Relaxed structures: AlP

In AlP, one Al atom in 36 was replaced by Ge or Sn. All runs used one cell of 72 atoms, in which the atoms and the lattice relaxed.

Ge substituting for Al in AlP (P63/mmc), 1 in 36, relaxed in r2SCAN:
{"group": "P-3m1", "cell": {"a": 10.782, "c": 11.473}, "sites": [["Al", "1b", 0, 0, 0.5], ["Al", "2c", 0, 0, 0.253], ["Al", "2d", "1/3", "2/3", 0.2498], ["Al", "2d", "1/3", "2/3", 0.5001], ["Al", "2d", "1/3", "2/3", 0.7499], ["Al", "2d", "1/3", "2/3", 0.9998], ["Al", "6g", 0, 0.3337, 0], ["Al", "6h", 0, 0.3333, 0.5], ["Al", "12j", 0.0008, 0.3347, 0.7494], ["Ge", "1a", 0, 0, 0], ["P", "6i", 0.1112, 0.5556, 0.6247], ["P", "6i", 0.1112, 0.5556, 0.1247], ["P", "6i", 0.1116, 0.2232, 0.6242], ["P", "6i", 0.1118, 0.2235, 0.1273], ["P", "6i", 0.2227, 0.4453, 0.8746], ["P", "6i", 0.2227, 0.4454, 0.3749]]}

Ge substituting for Al in AlP (P63/mmc), 1 in 36, relaxed in PBEsol:
{"group": "P-3m1", "cell": {"a": 10.718, "c": 11.527}, "sites": [["Al", "1b", 0, 0, 0.5], ["Al", "2c", 0, 0, 0.2527], ["Al", "2d", "1/3", "2/3", 0.2497], ["Al", "2d", "1/3", "2/3", 0.4999], ["Al", "2d", "1/3", "2/3", 0.7497], ["Al", "2d", "1/3", "2/3", 0.9998], ["Al", "6g", 0, 0.3336, 0], ["Al", "6h", 0, 0.3332, 0.5], ["Al", "12j", 0.0009, 0.3348, 0.7494], ["Ge", "1a", 0, 0, 0], ["P", "6i", 0.1111, 0.5555, 0.1248], ["P", "6i", 0.1111, 0.5556, 0.6246], ["P", "6i", 0.1116, 0.2232, 0.6243], ["P", "6i", 0.1118, 0.2237, 0.1271], ["P", "6i", 0.2226, 0.4451, 0.3748], ["P", "6i", 0.2227, 0.4453, 0.8746]]}

Ge substituting for Al in AlP (P63/mmc), 1 in 36, relaxed in r2SCAN+D3(BJ):
{"group": "P-3m1", "cell": {"a": 10.721, "c": 11.413}, "sites": [["Al", "1b", 0, 0, 0.5], ["Al", "2c", 0, 0, 0.2531], ["Al", "2d", "1/3", "2/3", 0.2498], ["Al", "2d", "1/3", "2/3", 0.5], ["Al", "2d", "1/3", "2/3", 0.7498], ["Al", "2d", "1/3", "2/3", 0.9998], ["Al", "6g", 0, 0.3337, 0], ["Al", "6h", 0, 0.3333, 0.5], ["Al", "12j", 0.0008, 0.3347, 0.7494], ["Ge", "1a", 0, 0, 0], ["P", "6i", 0.1112, 0.5556, 0.1248], ["P", "6i", 0.1112, 0.5556, 0.6246], ["P", "6i", 0.1116, 0.2232, 0.6242], ["P", "6i", 0.1117, 0.2234, 0.1271], ["P", "6i", 0.2226, 0.4453, 0.3748], ["P", "6i", 0.2227, 0.4453, 0.8746]]}

Ge substituting for Al in AlP (P63/mmc), 1 in 36, relaxed in HSE06:
{"group": "P-3m1", "cell": {"a": 10.752, "c": 11.46}, "sites": [["Al", "1b", 0, 0, 0.5], ["Al", "2c", 0, 0, 0.2532], ["Al", "2d", "1/3", "2/3", 0.2497], ["Al", "2d", "1/3", "2/3", 0.4997], ["Al", "2d", "1/3", "2/3", 0.7497], ["Al", "2d", "1/3", "2/3", 0.9998], ["Al", "6g", 0, 0.3339, 0], ["Al", "6h", 0, 0.3331, 0.5], ["Al", "12j", 0.0012, 0.335, 0.7494], ["Ge", "1a", 0, 0, 0], ["P", "6i", 0.1111, 0.5556, 0.1248], ["P", "6i", 0.1113, 0.5557, 0.6244], ["P", "6i", 0.1115, 0.2229, 0.1266], ["P", "6i", 0.1116, 0.2232, 0.6242], ["P", "6i", 0.2224, 0.4449, 0.3743], ["P", "6i", 0.2226, 0.4453, 0.8747]]}

Sn substituting for Al in AlP (P63/mmc), 1 in 36, relaxed in r2SCAN:
{"group": "P-3m1", "cell": {"a": 10.807, "c": 11.497}, "sites": [["Al", "1b", 0, 0, 0.5], ["Al", "2c", 0, 0, 0.2571], ["Al", "2d", "1/3", "2/3", 0.25], ["Al", "2d", "1/3", "2/3", 0.4994], ["Al", "2d", "1/3", "2/3", 0.75], ["Al", "2d", "1/3", "2/3", 0.9999], ["Al", "6g", 0, 0.3358, 0], ["Al", "6h", 0, 0.333, 0.5], ["Al", "12j", 0.0018, 0.3368, 0.7485], ["P", "6i", 0.1111, 0.5555, 0.1251], ["P", "6i", 0.1119, 0.2238, 0.6238], ["P", "6i", 0.1119, 0.556, 0.6244], ["P", "6i", 0.1145, 0.2291, 0.1314], ["P", "6i", 0.2224, 0.4447, 0.8753], ["P", "6i", 0.2228, 0.4455, 0.3751], ["Sn", "1a", 0, 0, 0]]}

Sn substituting for Al in AlP (P63/mmc), 1 in 36, relaxed in PBEsol:
{"group": "P-3m1", "cell": {"a": 10.735, "c": 11.577}, "sites": [["Al", "1b", 0, 0, 0.5], ["Al", "2c", 0, 0, 0.256], ["Al", "2d", "1/3", "2/3", 0.2496], ["Al", "2d", "1/3", "2/3", 0.4989], ["Al", "2d", "1/3", "2/3", 0.7497], ["Al", "2d", "1/3", "2/3", 0.9996], ["Al", "6g", 0, 0.3348, 0], ["Al", "6h", 0, 0.3328, 0.5], ["Al", "12j", 0.0019, 0.3373, 0.7483], ["P", "6i", 0.111, 0.5555, 0.1249], ["P", "6i", 0.1119, 0.2238, 0.624], ["P", "6i", 0.112, 0.556, 0.6238], ["P", "6i", 0.115, 0.23, 0.132], ["P", "6i", 0.2224, 0.4449, 0.875], ["P", "6i", 0.2228, 0.4456, 0.3751], ["Sn", "1a", 0, 0, 0]]}

Sn substituting for Al in AlP (P63/mmc), 1 in 36, relaxed in r2SCAN+D3(BJ):
{"group": "P-3m1", "cell": {"a": 10.745, "c": 11.441}, "sites": [["Al", "1b", 0, 0, 0.5], ["Al", "2c", 0, 0, 0.2569], ["Al", "2d", "1/3", "2/3", 0.2498], ["Al", "2d", "1/3", "2/3", 0.4991], ["Al", "2d", "1/3", "2/3", 0.7498], ["Al", "2d", "1/3", "2/3", 0.9997], ["Al", "6g", 0, 0.3356, 0], ["Al", "6h", 0, 0.3329, 0.5], ["Al", "12j", 0.0018, 0.337, 0.7485], ["P", "6i", 0.1111, 0.5555, 0.125], ["P", "6i", 0.1119, 0.2238, 0.6239], ["P", "6i", 0.112, 0.556, 0.6241], ["P", "6i", 0.1146, 0.2292, 0.1314], ["P", "6i", 0.2223, 0.4447, 0.8752], ["P", "6i", 0.2227, 0.4454, 0.3749], ["Sn", "1a", 0, 0, 0]]}

Sn substituting for Al in AlP (P63/mmc), 1 in 36, relaxed in HSE06:
{"group": "P-3m1", "cell": {"a": 10.77, "c": 11.5}, "sites": [["Al", "1b", 0, 0, 0.5], ["Al", "2c", 0, 0, 0.2568], ["Al", "2d", "1/3", "2/3", 0.2498], ["Al", "2d", "1/3", "2/3", 0.4989], ["Al", "2d", "1/3", "2/3", 0.7498], ["Al", "2d", "1/3", "2/3", 0.9998], ["Al", "6g", 0, 0.3358, 0], ["Al", "6h", 0, 0.3328, 0.5], ["Al", "12j", 0.002, 0.3372, 0.7485], ["P", "6i", 0.111, 0.5555, 0.1251], ["P", "6i", 0.1119, 0.2238, 0.6239], ["P", "6i", 0.112, 0.556, 0.6241], ["P", "6i", 0.1144, 0.2289, 0.1311], ["P", "6i", 0.2223, 0.4446, 0.8753], ["P", "6i", 0.2226, 0.4452, 0.3747], ["Sn", "1a", 0, 0, 0]]}
